Relaxed surfaces of SrHfB2O6 (R-3)

Miller indices refer to the conventional cell with roughly a = 5.1 Å, c = 16.8 Å. A slab's termination, or an adsorbate's site, needn't be the most stable one. Unless it was free, the lattice is the bulk crystal's, which may come from another functional.

A (0001) slab (12 B, 6 Hf, 36 O and 6 Sr atoms), relaxed in r2SCAN:
60
Lattice="5.0322 0 0 0 8.7161 0 0 0 32.0035" pbc="T T F"
Sr 0.021 8.675 8.41
O 2.367 8.668 8.976
O 4.046 1.97 9.128
O 1.279 2.454 9.066
B 0.004 2.926 9.176
B 2.516 7.314 9.24
O 4.721 4.217 9.325
O 1.406 6.554 9.291
O 3.786 6.86 9.324
Hf 2.507 1.571 10.391
Hf 5.026 5.741 10.528
O 0.839 1.028 11.522
O 3.627 0.249 11.591
O 2.975 3.054 11.704
B 2.524 4.358 11.74
B 4.977 8.701 11.653
O 1.18 4.601 11.785
O 3.42 5.383 11.8
O 0.391 7.421 11.81
Sr 5.028 2.876 13.244
Sr 2.536 7.28 13.223
O 1.587 0.425 14.729
O 2.069 2.756 14.75
O 3.844 1.168 14.754
B 2.5 1.452 14.772
O 4.165 4.739 14.791
O 1.364 5.58 14.782
B 0.008 5.8 14.813
O 4.553 7.085 14.822
Hf 0 0 16.002
Hf 2.516 4.358 16.002
O 0.479 1.631 17.182
B 5.025 2.916 17.191
O 3.668 3.136 17.222
O 0.867 3.977 17.213
B 2.532 7.264 17.231
O 1.188 7.549 17.249
O 2.964 5.96 17.254
O 3.445 8.291 17.275
Sr 2.496 1.436 18.781
Sr 0.004 5.84 18.759
O 4.641 1.295 20.193
O 1.612 3.333 20.203
O 3.852 4.115 20.218
B 2.508 4.359 20.264
O 2.058 5.662 20.3
B 0.055 0.015 20.351
O 1.405 8.467 20.413
O 4.193 7.688 20.481
Hf 0.007 2.975 21.475
Hf 2.526 7.145 21.612
O 1.246 1.856 22.68
O 3.626 2.162 22.713
O 0.311 4.499 22.679
B 2.517 1.403 22.764
B 5.029 5.79 22.827
O 3.754 6.262 22.938
O 0.986 6.746 22.876
O 2.665 0.048 23.027
Sr 5.011 0.041 23.594
